Relaxed structures from a DFT study of these cases:
- the reaction O-H* + MoF6 → O-MoF5* + HF at a full inhibitor layer of (dimethylamino)trimethylsilane (bound by SiMe3(NMe2) + H* → SiC3H9* + C2H7N; 2.8 per nm²), less one molecule per cell, on amorphous SiO2 with 4.1 OH per nm²
- the reaction MoF6 → MoF5* + F* at a full inhibitor layer of (dimethylamino)trimethylsilane (bound by SiMe3(NMe2) + H* → SiC3H9* + C2H7N; 2.8 per nm²), less one molecule per cell, on amorphous SiO2 with 4.1 OH per nm²
- MoF6 adsorbed on a full inhibitor layer of (dimethylamino)trimethylsilane (bound by SiMe3(NMe2) + H* → SiC3H9* + C2H7N; 2.8 per nm²), less one molecule per cell, on amorphous SiO2 with 4.1 OH per nm²
- the reaction O-[C3H9Si]* + MoF6 → O-MoF5* + [C3H9Si]F at a full inhibitor layer of (dimethylamino)trimethylsilane (bound by SiMe3(NMe2) + H* → SiC3H9* + C2H7N; 2.8 per nm²), less one molecule per cell, on amorphous SiO2 with 4.1 OH per nm²
- the reaction MoF6 → MoF5* + F* at a full inhibitor layer of (dimethylamino)trimethylsilane (bound by SiMe3(NMe2) + H* → SiC3H9* + C2H7N; 2.8 per nm²) on amorphous SiO2 with 4.1 OH per nm²
- the reaction O-[C3H9Si]* + MoF6 → O-MoF5* + [C3H9Si]F at a full inhibitor layer of (dimethylamino)trimethylsilane (bound by SiMe3(NMe2) + H* → SiC3H9* + C2H7N; 2.8 per nm²) on amorphous SiO2 with 4.1 OH per nm²
- MoF6 adsorbed on a full inhibitor layer of (dimethylamino)trimethylsilane (bound by SiMe3(NMe2) + H* → SiC3H9* + C2H7N; 2.8 per nm²) on amorphous SiO2 with 4.1 OH per nm²
- the reaction O-H* + MoF6 → O-MoF5* + HF at a full inhibitor layer of (dimethylamino)trimethylsilane (bound by SiMe3(NMe2) + H* → SiC3H9* + C2H7N; 2.8 per nm²) on amorphous SiO2 with 4.1 OH per nm²

They can include metastable forms and reference structures, such as a clean host or a free molecule. Learned potentials proposed many of the starting structures, and made any amorphous part.

A slab (C9F6H36MoO60Si32), relaxed in r2SCAN+rVV10 with the first 34 atoms held:
144
Lattice="12.0481 0 0 -0.1842 12.0409 0 0 0 27.5" pbc="T T F"
H 6.495 8.504 6
H 1.397 2.37 6.221
H 5.891 4.253 6.189
H 11.44 11.547 6.235
O 0.269 11.591 6.618
O 0.771 2.226 6.933
O 8.161 3.645 7.092
H 10.633 4.226 7.212
Si 6.606 3.958 7.436
Si 6.571 8.685 7.449
Si 0.771 0.764 7.654
O 7.192 10.182 7.743
H 2.94 4.14 7.884
Si 9.444 3.98 8.027
O 5.941 2.668 8.148
O 7.549 7.546 8.092
O 5.076 8.57 8.086
O 2.237 0.405 8.21
O 6.488 5.182 8.481
O 9.145 0.083 8.704
O 11.695 0.874 8.784
O 9.067 5.368 8.81
O 3.884 10.753 8.875
O 9.703 2.679 8.951
Si 7.654 6.183 8.968
Si 7.948 10.878 9
Si 3.326 0.06 9.347
Si 10.2 1.178 9.301
Si 4.285 9.267 9.312
O 8.806 9.659 9.647
O 2.968 8.441 9.835
O 6.863 11.426 10.101
O 5.329 9.28 10.562
O 2.308 11.819 10.685
Si 3.015 4.302 9.326
O 3.051 5.899 9.445
O 4.472 1.16 9.661
Si 5.357 2.514 9.657
O 4.373 3.738 9.992
O 1.796 3.622 10.15
O 7.287 6.455 10.515
Si 2.863 7.017 10.563
O 6.541 2.638 10.763
O 10.333 1.097 10.907
O 1.414 6.768 11.244
Si 9.21 9.477 11.212
O 10.69 10.013 11.498
O 11.735 3.272 11.55
O 4.138 7.037 11.582
Si 1.302 3.326 11.668
O 9.005 7.96 11.706
Si 7.112 11.473 11.72
O 9.039 3.183 11.751
Si 10.449 2.37 11.917
Si 7.666 7.078 11.944
Si 4.969 8.406 11.919
Si 7.598 2.46 11.971
Si 1.993 0.296 12.129
O 7.896 0.877 12.073
O 8.202 10.366 12.092
O 1.972 1.931 12.201
O 0.306 11.839 12.364
O 6.407 7.963 12.533
O 1.703 4.583 12.644
Si 1.175 6.132 12.722
Si 11.382 10.642 12.819
O 5.914 11.21 12.782
O 3.985 9.255 12.876
O 7.974 5.944 13.043
O 11.711 6.155 13.302
O 2.734 11.62 13.258
O 10.694 1.875 13.424
O 7.07 2.866 13.449
O 0.196 9.401 13.4
O 1.937 7.221 13.674
O 10.308 11.311 13.851
Si 3.348 10.284 13.956
Si 1.133 8.481 14.351
Si 5.928 11.313 14.428
Si 10.219 0.758 14.494
Si 8.343 6.137 14.619
H 4.289 3.514 14.737
O 9.698 7.026 14.714
O 6.091 0.838 14.813
O 8.67 1.133 14.825
Si 7.266 1.937 14.783
Si 11.233 6.544 14.833
H 6.617 7.515 14.844
H 5.183 5.032 14.904
O 2.268 9.498 14.886
H 1.926 1.782 14.985
O 4.516 10.734 14.956
O 7.119 10.513 15.144
H 0.878 3.192 15.235
O 8.737 4.766 15.37
O 7.105 6.87 15.368
O 0.115 7.769 15.396
C 4.622 4.271 15.452
C 1.412 2.384 15.74
H 8.065 4.138 15.712
O 11.412 5.286 15.831
O 11.036 0.865 15.855
H 3.727 4.749 15.857
H 10.6 4.758 15.89
O 7.05 2.894 16.071
H 9.946 10.136 16.325
H 2.179 2.845 16.366
H 9.235 8.526 16.414
F 2.58 6.884 16.61
H 1.311 11.263 16.621
Si 0.262 1.367 16.787
Si 5.652 3.519 16.804
C 9.207 9.524 16.847
Si 7.523 10.288 16.763
H 4.43 1.36 16.995
H 6.14 8.242 17.105
H 8.577 0.515 17.344
C 0.916 11.879 17.433
H 6.822 0.443 17.539
H 6.734 5.627 17.541
C 6.201 9.236 17.549
H 5.222 9.715 17.459
C 4.726 2.162 17.675
C 7.564 11.922 17.661
H 11.138 3.296 17.814
H 9.517 9.45 17.893
C 6.292 4.756 18.029
H 0.22 11.261 18.007
H 1.938 0.092 18.088
H 3.816 2.586 18.111
C 11.608 2.38 18.181
F 0.451 6.687 18.185
F 2.02 8.729 18.318
F 2.486 5.096 18.428
Mo 2.241 6.918 18.408
H 5.306 1.731 18.494
H 6.411 9.107 18.614
H 10.859 1.814 18.74
H 7.049 4.296 18.67
H 5.486 5.112 18.674
F 4.026 7.158 18.746
H 7.684 11.723 18.731
H 0.346 2.676 18.881
F 1.98 6.92 20.221

A slab (C9H36O60Si32), relaxed in r2SCAN+rVV10 with the first 34 atoms held:
137
Lattice="12.0481 0 0 -0.1842 12.0409 0 0 0 27.5" pbc="T T F"
H 6.495 8.504 6
H 1.397 2.37 6.221
H 5.891 4.253 6.189
H 11.44 11.547 6.235
O 0.269 11.591 6.618
O 0.771 2.226 6.933
O 8.161 3.645 7.092
H 10.633 4.226 7.212
Si 6.606 3.958 7.436
Si 6.571 8.685 7.449
Si 0.771 0.764 7.654
O 7.192 10.182 7.743
H 2.94 4.14 7.884
Si 9.444 3.98 8.027
O 5.941 2.668 8.148
O 7.549 7.546 8.092
O 5.076 8.57 8.086
O 2.237 0.405 8.21
O 6.488 5.182 8.481
O 9.145 0.083 8.704
O 11.695 0.874 8.784
O 9.067 5.368 8.81
O 3.884 10.753 8.875
O 9.703 2.679 8.951
Si 7.654 6.183 8.968
Si 7.948 10.878 9
Si 3.326 0.06 9.347
Si 10.2 1.178 9.301
Si 4.285 9.267 9.312
O 8.806 9.659 9.647
O 2.968 8.441 9.835
O 6.863 11.426 10.101
O 5.329 9.28 10.562
O 2.308 11.819 10.685
Si 3.013 4.302 9.327
O 3.04 5.898 9.453
O 4.472 1.161 9.661
Si 5.356 2.516 9.656
O 4.373 3.74 9.99
O 1.795 3.616 10.149
O 7.29 6.453 10.516
Si 2.86 7.019 10.569
O 6.542 2.639 10.759
O 10.337 1.099 10.907
Si 9.213 9.479 11.211
O 1.414 6.776 11.261
O 10.693 10.013 11.501
O 11.738 3.275 11.555
O 4.139 7.038 11.584
O 9.042 3.186 11.745
Si 1.305 3.326 11.669
O 9.007 7.962 11.703
Si 7.115 11.476 11.719
Si 10.451 2.374 11.916
Si 7.671 7.079 11.943
Si 4.971 8.406 11.919
Si 7.601 2.464 11.965
Si 1.994 0.294 12.13
O 7.898 0.88 12.071
O 8.204 10.369 12.091
O 1.97 1.929 12.201
O 0.31 11.832 12.372
O 6.41 7.963 12.531
O 1.716 4.583 12.642
Si 1.184 6.13 12.738
Si 11.38 10.639 12.827
O 5.917 11.215 12.782
O 3.991 9.258 12.877
O 7.985 5.952 13.047
O 11.727 6.135 13.334
O 2.741 11.624 13.256
O 10.69 1.877 13.423
O 7.071 2.877 13.44
O 0.184 9.395 13.416
O 1.946 7.223 13.686
O 10.3 11.316 13.848
Si 3.353 10.287 13.955
Si 1.134 8.482 14.363
Si 5.929 11.324 14.427
Si 10.21 0.761 14.493
Si 8.351 6.161 14.621
H 4.246 3.514 14.668
O 9.713 7.038 14.718
O 6.085 0.852 14.804
O 8.664 1.15 14.827
Si 7.26 1.952 14.776
H 5.201 4.997 14.776
H 6.633 7.552 14.823
H 1.882 1.802 14.928
Si 11.243 6.541 14.86
O 2.27 9.505 14.882
O 4.52 10.74 14.956
O 7.122 10.533 15.147
H 0.812 3.193 15.184
C 4.61 4.283 15.354
O 8.724 4.791 15.387
O 7.116 6.912 15.357
O 0.134 7.762 15.415
C 1.374 2.403 15.686
H 8.047 4.162 15.713
H 3.737 4.814 15.742
O 11.024 0.862 15.857
H 10.569 4.779 15.927
O 11.389 5.296 15.877
O 7.029 2.917 16.059
H 2.145 2.888 16.287
H 9.958 10.186 16.333
H 9.252 8.573 16.396
H 1.334 11.28 16.546
Si 5.611 3.554 16.741
Si 0.267 1.368 16.761
C 9.22 9.564 16.844
Si 7.53 10.315 16.767
H 4.406 1.388 16.936
H 6.157 8.265 17.108
H 8.571 0.548 17.349
C 0.961 11.889 17.374
H 6.814 0.471 17.528
H 6.727 5.645 17.466
H 5.241 9.73 17.494
C 4.68 2.2 17.613
C 6.223 9.254 17.562
C 7.557 11.953 17.66
H 11.139 3.267 17.838
H 9.529 9.475 17.89
H 2.004 0.115 17.996
H 3.757 2.612 18.032
C 6.193 4.829 17.955
H 0.297 11.261 17.973
C 11.628 2.354 18.183
H 5.255 1.784 18.443
H 5.34 5.265 18.481
H 6.454 9.117 18.622
H 10.898 1.767 18.745
H 6.851 4.382 18.704
H 7.668 11.759 18.732
H 0.373 2.651 18.874

A slab (C9F6H36MoO60Si32), relaxed in r2SCAN+rVV10 with the first 34 atoms held:
144
Lattice="12.0481 0 0 -0.1842 12.0409 0 0 0 27.5" pbc="T T F"
H 6.495 8.504 6
H 1.397 2.37 6.221
H 5.891 4.253 6.189
H 11.44 11.547 6.235
O 0.269 11.591 6.618
O 0.771 2.226 6.933
O 8.161 3.645 7.092
H 10.633 4.226 7.212
Si 6.606 3.958 7.436
Si 6.571 8.685 7.449
Si 0.771 0.764 7.654
O 7.192 10.182 7.743
H 2.94 4.14 7.884
Si 9.444 3.98 8.027
O 5.941 2.668 8.148
O 7.549 7.546 8.092
O 5.076 8.57 8.086
O 2.237 0.405 8.21
O 6.488 5.182 8.481
O 9.145 0.083 8.704
O 11.695 0.874 8.784
O 9.067 5.368 8.81
O 3.884 10.753 8.875
O 9.703 2.679 8.951
Si 7.654 6.183 8.968
Si 7.948 10.878 9
Si 3.326 0.06 9.347
Si 10.2 1.178 9.301
Si 4.285 9.267 9.312
O 8.806 9.659 9.647
O 2.968 8.441 9.835
O 6.863 11.426 10.101
O 5.329 9.28 10.562
O 2.308 11.819 10.685
Si 3.004 4.309 9.331
O 3.014 5.904 9.473
O 4.472 1.163 9.663
Si 5.356 2.52 9.658
O 4.368 3.744 9.987
O 1.785 3.635 10.161
O 7.315 6.453 10.523
Si 2.848 7.028 10.59
O 6.548 2.656 10.757
O 10.341 1.099 10.908
Si 9.229 9.491 11.204
O 1.411 6.784 11.315
O 10.712 10.045 11.435
O 11.755 3.258 11.602
O 4.136 7.043 11.594
Si 1.322 3.334 11.688
O 9.032 7.975 11.716
Si 7.123 11.474 11.718
O 9.059 3.178 11.765
Si 10.463 2.351 11.944
Si 7.693 7.088 11.948
Si 4.979 8.409 11.921
Si 7.608 2.468 11.965
Si 2.022 0.326 12.126
O 7.896 0.884 12.056
O 8.226 10.379 12.087
O 2.031 1.958 12.203
O 0.316 11.916 12.346
O 6.424 7.969 12.521
O 1.729 4.587 12.672
Si 11.422 10.676 12.745
Si 1.2 6.127 12.795
O 5.938 11.197 12.788
O 3.998 9.263 12.875
O 8.017 5.972 13.066
O 0.326 9.451 13.218
O 2.777 11.648 13.234
O 10.695 1.835 13.447
O 7.075 2.876 13.44
O 11.756 6.075 13.466
O 1.937 7.24 13.735
O 10.328 11.271 13.798
Si 3.384 10.317 13.944
Si 1.162 8.575 14.292
Si 5.959 11.308 14.436
Si 10.193 0.695 14.489
H 4.162 3.116 14.701
H 4.933 4.71 14.706
Si 8.301 6.198 14.654
O 6.085 0.838 14.797
O 8.647 1.111 14.788
Si 7.257 1.937 14.77
O 9.711 6.989 14.815
H 6.678 7.72 14.766
Si 11.266 6.679 14.907
O 2.284 9.565 14.869
O 4.546 10.733 14.957
H 1.864 0.95 15.076
O 7.145 10.508 15.154
C 4.444 3.961 15.335
O 7.084 7.035 15.309
O 0.024 8.03 15.301
H 1.176 2.554 15.367
O 8.587 4.86 15.51
H 7.915 4.162 15.71
H 3.523 4.406 15.722
O 10.935 0.721 15.889
C 1.537 1.645 15.855
O 7.013 2.905 16.048
O 11.681 5.661 16.153
H 9.864 9.772 16.189
H 2.415 1.911 16.442
H 0.809 10.547 16.607
Si 5.547 3.452 16.743
F 2.019 6.572 16.67
H 9.047 8.323 16.799
Si 7.515 10.276 16.792
Si 0.207 0.849 16.884
C 9.14 9.4 16.918
H 9.015 5.421 17.026
H 5.921 8.383 17.064
H 4.61 1.183 17.171
H 8.729 0.442 17.339
H 6.351 5.746 17.262
F 1.5 4.166 17.402
C 0.543 11.197 17.441
H 6.97 0.519 17.491
C 6.119 9.327 17.573
H 5.196 9.911 17.584
C 7.659 11.926 17.646
Mo 0.674 5.793 17.685
C 4.812 2.08 17.759
C 5.995 4.883 17.826
F 9.215 5.917 17.807
H 9.554 9.577 17.914
H 11.152 2.744 18.02
H 11.804 10.702 18.013
F -0.079 7.416 18.082
H 1.425 11.269 18.085
H 3.865 2.428 18.183
C 11.673 1.84 18.339
H 5.106 5.2 18.38
H 5.462 1.812 18.594
H 6.761 4.616 18.557
H 6.377 9.089 18.609
H 7.736 11.744 18.722
F 11.575 4.935 18.812
H 10.967 1.246 18.925
H 0.44 2.14 19
F 1.816 6.101 19.105

A slab (C9F5H35MoO60Si32), relaxed in r2SCAN+rVV10 with the first 34 atoms held:
142
Lattice="12.0481 0 0 -0.1842 12.0409 0 0 0 27.5" pbc="T T F"
H 6.495 8.504 6
H 1.397 2.37 6.221
H 5.891 4.253 6.189
H 11.44 11.547 6.235
O 0.269 11.591 6.618
O 0.771 2.226 6.933
O 8.161 3.645 7.092
H 10.633 4.226 7.212
Si 6.606 3.958 7.436
Si 6.571 8.685 7.449
Si 0.771 0.764 7.654
O 7.192 10.182 7.743
H 2.94 4.14 7.884
Si 9.444 3.98 8.027
O 5.941 2.668 8.148
O 7.549 7.546 8.092
O 5.076 8.57 8.086
O 2.237 0.405 8.21
O 6.488 5.182 8.481
O 9.145 0.083 8.704
O 11.695 0.874 8.784
O 9.067 5.368 8.81
O 3.884 10.753 8.875
O 9.703 2.679 8.951
Si 7.654 6.183 8.968
Si 7.948 10.878 9
Si 3.326 0.06 9.347
Si 10.2 1.178 9.301
Si 4.285 9.267 9.312
O 8.806 9.659 9.647
O 2.968 8.441 9.835
O 6.863 11.426 10.101
O 5.329 9.28 10.562
O 2.308 11.819 10.685
Si 3.006 4.301 9.33
O 3.017 5.897 9.464
O 4.472 1.163 9.663
Si 5.359 2.519 9.661
O 4.369 3.742 9.988
O 1.789 3.618 10.157
O 7.29 6.468 10.51
Si 2.857 7.023 10.578
O 6.542 2.654 10.769
O 10.333 1.095 10.907
Si 9.213 9.485 11.21
O 1.417 6.784 11.294
O 10.693 10.031 11.475
O 11.743 3.252 11.584
O 4.141 7.037 11.585
Si 1.309 3.318 11.678
O 9.016 7.967 11.712
Si 7.114 11.476 11.72
O 9.049 3.174 11.782
Si 10.453 2.348 11.943
Si 7.677 7.08 11.94
Si 4.979 8.403 11.919
Si 7.598 2.463 11.982
Si 2.006 0.308 12.126
O 7.896 0.881 12.057
O 8.208 10.373 12.094
O 2.006 1.94 12.211
O 0.304 11.885 12.34
O 6.416 7.961 12.531
O 1.714 4.575 12.659
Si 1.188 6.115 12.759
Si 11.416 10.656 12.778
O 5.921 11.216 12.788
O 3.995 9.25 12.876
O 7.984 5.927 13.015
O 2.744 11.615 13.24
O 0.308 9.425 13.263
O 10.704 1.826 13.441
O 11.716 6.093 13.358
O 7.064 2.854 13.463
O 1.926 7.193 13.738
Si 3.366 10.292 13.947
O 10.362 11.268 13.865
Si 1.154 8.526 14.309
Si 5.937 11.312 14.437
Si 10.215 0.712 14.511
Si 8.322 6.069 14.603
O 9.654 7.012 14.71
O 6.092 0.832 14.838
O 8.657 1.08 14.784
Si 7.276 1.923 14.795
Si 11.199 6.651 14.801
H 6.576 7.421 14.835
O 2.288 9.51 14.878
H 4.175 3.222 15.039
H 4.974 4.802 15.021
O 4.52 10.742 14.955
O 7.112 10.485 15.147
H 2.011 0.7 15.266
O 8.78 4.716 15.315
O 7.062 6.767 15.349
O 0.019 7.928 15.302
H 1.455 2.319 15.701
C 4.529 4.043 15.668
H 8.152 4.096 15.736
O 10.956 0.831 15.912
O 11.513 5.532 15.986
C 1.679 1.327 16.097
O 7.105 2.862 16.101
H 3.655 4.487 16.154
H 9.734 9.48 16.187
H 0 10.24 16.214
H 2.521 1.425 16.784
H 8.774 8.127 16.788
Si 7.442 10.209 16.778
Si 0.196 0.564 16.924
Si 5.748 3.443 16.938
C 8.978 9.188 16.917
H 5.748 8.406 17.019
C 0.248 10.772 17.132
H 8.83 0.275 17.342
F 1.531 6.422 17.324
H 4.795 1.187 17.36
H 1.282 10.524 17.385
H 7.088 0.493 17.509
F 0.978 3.923 17.525
H 6.742 5.653 17.466
C 5.979 9.34 17.535
H 5.082 9.962 17.526
Mo 0.002 5.47 17.739
C 7.721 11.828 17.654
H 9.408 9.321 17.913
H 11.652 10.367 17.914
C 5.02 2.071 17.96
C 6.385 4.794 18.035
F 11.121 7.028 18.068
F 10.599 4.463 18.254
H 4.083 2.422 18.404
H 11.426 2.312 18.499
C 11.799 1.293 18.573
H 6.204 9.088 18.575
H 7.201 4.431 18.666
H 5.585 5.144 18.694
H 7.792 11.631 18.728
H 5.68 1.777 18.778
H 11.018 0.686 19.039
H 0.613 1.294 19.244
F 0.542 5.564 19.504

A slab (C9H36O60Si32), relaxed in r2SCAN+rVV10 with the first 34 atoms held:
137
Lattice="12.0481 0 0 -0.1842 12.0409 0 0 0 27.5" pbc="T T F"
H 6.495 8.504 6
H 1.397 2.37 6.221
H 5.891 4.253 6.189
H 11.44 11.547 6.235
O 0.269 11.591 6.618
O 0.771 2.226 6.933
O 8.161 3.645 7.092
H 10.633 4.226 7.212
Si 6.606 3.958 7.436
Si 6.571 8.685 7.449
Si 0.771 0.764 7.654
O 7.192 10.182 7.743
H 2.94 4.14 7.884
Si 9.444 3.98 8.027
O 5.941 2.668 8.148
O 7.549 7.546 8.092
O 5.076 8.57 8.086
O 2.237 0.405 8.21
O 6.488 5.182 8.481
O 9.145 0.083 8.704
O 11.695 0.874 8.784
O 9.067 5.368 8.81
O 3.884 10.753 8.875
O 9.703 2.679 8.951
Si 7.654 6.183 8.968
Si 7.948 10.878 9
Si 3.326 0.06 9.347
Si 10.2 1.178 9.301
Si 4.285 9.267 9.312
O 8.806 9.659 9.647
O 2.968 8.441 9.835
O 6.863 11.426 10.101
O 5.329 9.28 10.562
O 2.308 11.819 10.685
Si 3.013 4.303 9.327
O 3.041 5.898 9.452
O 4.472 1.16 9.661
Si 5.355 2.515 9.656
O 4.372 3.74 9.991
O 1.795 3.617 10.148
O 7.29 6.452 10.516
Si 2.86 7.019 10.569
O 6.542 2.639 10.758
O 10.337 1.1 10.907
Si 9.213 9.48 11.212
O 1.413 6.776 11.26
O 10.693 10.014 11.502
O 11.738 3.276 11.555
O 4.138 7.038 11.584
O 9.041 3.187 11.745
Si 1.305 3.327 11.668
O 9.007 7.962 11.703
Si 7.115 11.476 11.719
Si 10.451 2.374 11.916
Si 7.671 7.079 11.943
Si 4.971 8.406 11.919
Si 7.601 2.464 11.964
Si 1.994 0.295 12.13
O 7.899 0.881 12.071
O 8.204 10.369 12.091
O 1.971 1.929 12.199
O 0.31 11.832 12.373
O 6.41 7.964 12.53
O 1.716 4.583 12.641
Si 1.184 6.13 12.737
Si 11.379 10.64 12.828
O 5.917 11.215 12.782
O 3.991 9.258 12.877
O 7.985 5.954 13.048
O 11.726 6.136 13.334
O 2.741 11.624 13.256
O 10.69 1.879 13.424
O 7.069 2.877 13.439
O 0.183 9.396 13.419
O 1.946 7.224 13.684
O 10.3 11.318 13.849
Si 3.353 10.288 13.955
Si 1.134 8.482 14.363
Si 5.929 11.325 14.427
Si 10.21 0.764 14.494
H 4.258 3.524 14.647
Si 8.35 6.166 14.623
O 9.714 7.041 14.718
O 6.086 0.852 14.805
O 8.664 1.153 14.827
Si 7.258 1.953 14.776
H 5.206 5.012 14.77
H 6.64 7.568 14.823
H 1.879 1.809 14.916
Si 11.243 6.542 14.86
O 2.271 9.505 14.882
O 4.52 10.74 14.956
O 7.122 10.532 15.148
H 0.801 3.194 15.174
C 4.613 4.292 15.339
O 8.72 4.798 15.392
O 7.116 6.922 15.355
O 0.135 7.761 15.416
C 1.371 2.408 15.676
H 8.042 4.166 15.713
H 3.734 4.817 15.723
O 11.023 0.867 15.858
H 10.564 4.782 15.928
O 11.387 5.295 15.876
O 7.025 2.92 16.056
H 2.142 2.9 16.272
H 9.958 10.191 16.325
H 9.257 8.577 16.404
H 1.331 11.281 16.526
Si 5.606 3.56 16.731
Si 0.272 1.371 16.756
C 9.223 9.572 16.844
Si 7.531 10.318 16.767
H 4.393 1.398 16.919
H 6.179 8.255 17.125
H 8.558 0.558 17.345
C 0.969 11.89 17.359
H 6.802 0.466 17.532
H 6.722 5.648 17.463
H 5.242 9.714 17.479
C 4.668 2.207 17.599
C 6.228 9.252 17.564
C 7.551 11.956 17.66
H 11.166 3.276 17.847
C 6.183 4.835 17.949
H 9.537 9.493 17.889
H 2.02 0.114 17.97
H 3.746 2.62 18.019
H 0.311 11.263 17.965
C 11.645 2.354 18.184
H 5.241 1.787 18.428
H 5.327 5.274 18.468
H 6.449 9.135 18.629
H 10.91 1.772 18.745
H 6.834 4.387 18.703
H 7.668 11.762 18.73
H 0.395 2.637 18.875

A slab (C9F6H36MoO60Si32), relaxed in r2SCAN+rVV10 with the first 34 atoms held:
144
Lattice="12.0481 0 0 -0.1842 12.0409 0 0 0 27.5" pbc="T T F"
H 6.495 8.504 6
H 1.397 2.37 6.221
H 5.891 4.253 6.189
H 11.44 11.547 6.235
O 0.269 11.591 6.618
O 0.771 2.226 6.933
O 8.161 3.645 7.092
H 10.633 4.226 7.212
Si 6.606 3.958 7.436
Si 6.571 8.685 7.449
Si 0.771 0.764 7.654
O 7.192 10.182 7.743
H 2.94 4.14 7.884
Si 9.444 3.98 8.027
O 5.941 2.668 8.148
O 7.549 7.546 8.092
O 5.076 8.57 8.086
O 2.237 0.405 8.21
O 6.488 5.182 8.481
O 9.145 0.083 8.704
O 11.695 0.874 8.784
O 9.067 5.368 8.81
O 3.884 10.753 8.875
O 9.703 2.679 8.951
Si 7.654 6.183 8.968
Si 7.948 10.878 9
Si 3.326 0.06 9.347
Si 10.2 1.178 9.301
Si 4.285 9.267 9.312
O 8.806 9.659 9.647
O 2.968 8.441 9.835
O 6.863 11.426 10.101
O 5.329 9.28 10.562
O 2.308 11.819 10.685
Si 2.983 4.29 9.341
O 2.893 5.878 9.536
O 4.461 1.175 9.664
Si 5.351 2.529 9.657
O 4.374 3.768 9.975
O 1.803 3.533 10.159
O 7.328 6.413 10.533
Si 2.844 7.041 10.624
O 6.542 2.656 10.756
O 10.344 1.085 10.902
Si 9.239 9.471 11.206
O 1.449 6.9 11.446
O 10.727 9.982 11.525
O 11.723 3.28 11.561
O 4.167 7.022 11.575
Si 1.289 3.297 11.681
O 9.033 7.952 11.701
Si 7.132 11.471 11.719
O 9.052 3.166 11.775
Si 10.458 2.347 11.929
Si 7.682 7.084 11.95
Si 4.996 8.396 11.9
Si 7.593 2.472 11.972
O 7.883 0.887 12.069
O 8.243 10.38 12.081
Si 2.028 0.257 12.156
O 1.896 1.885 12.234
O 6.448 8.019 12.456
O 0.433 11.627 12.526
O 1.726 4.575 12.633
Si 1.107 6.088 12.81
O 3.999 9.243 12.829
O 5.965 11.18 12.805
Si 11.354 10.546 12.911
O 11.584 5.87 13.166
O 7.925 6.052 13.161
O 2.919 11.702 13.216
O 10.776 1.753 13.38
O 7.048 2.906 13.435
O -0.058 9.226 13.619
Si 3.439 10.318 13.891
O 10.256 11.271 13.87
O 1.614 7.094 13.997
Si 5.983 11.335 14.447
Si 10.202 0.733 14.489
Si 1.073 8.538 14.536
O 10.179 4.149 14.61
Si 10.829 5.627 14.568
Si 8.14 6.547 14.717
H 7.504 8.759 14.695
O 2.278 9.572 14.711
O 6.097 0.865 14.789
O 8.676 1.217 14.78
Si 7.252 1.99 14.775
O 9.762 6.79 14.835
H 1.718 1.65 14.929
O 4.594 10.683 14.946
H 4.207 3.751 15.016
O 7.349 7.89 15.082
O 7.223 10.627 15.188
H 0.841 3.073 15.484
H 10.044 3.789 15.496
H 5.035 5.239 15.507
H 7.602 4.536 15.701
C 1.371 2.179 15.821
O 7.646 5.498 15.811
O 10.967 0.831 15.882
C 4.536 4.341 15.876
O 11.903 5.688 15.858
F 0.441 8.326 15.96
O 7.024 2.926 16.067
H 1.4 11.07 16.154
H 10.065 10.265 16.268
H 2.253 2.501 16.373
H 3.639 4.653 16.42
H 9.381 8.658 16.51
Si 0.279 1.038 16.811
H 4.445 1.165 16.794
Si 7.673 10.458 16.823
C 9.355 9.686 16.863
Si 5.654 3.353 16.987
C 0.958 11.46 17.068
H 6.229 8.488 17.229
H 8.863 0.644 17.345
F 10.466 4.381 17.45
H 7.105 0.701 17.501
H 0.288 10.697 17.472
C 4.737 1.846 17.595
H 5.391 9.99 17.64
C 7.984 0.079 17.654
Mo 11.873 5.609 17.688
C 6.353 9.472 17.68
F 1.059 4.246 17.792
F 10.7 7.013 17.796
H 1.774 11.594 17.784
H 9.718 9.688 17.895
F 1.22 6.748 18
H 3.823 2.203 18.081
H 6.775 5.233 18.14
H 5.293 1.284 18.347
H 11.053 2.454 18.441
C 6.295 4.302 18.442
C 11.753 1.622 18.478
H 6.614 9.34 18.733
H 7.881 11.94 18.731
H 11.25 0.787 18.976
H 7.023 3.705 18.996
H 0.55 1.915 19.104
H 5.474 4.54 19.123
F 11.538 5.35 19.485
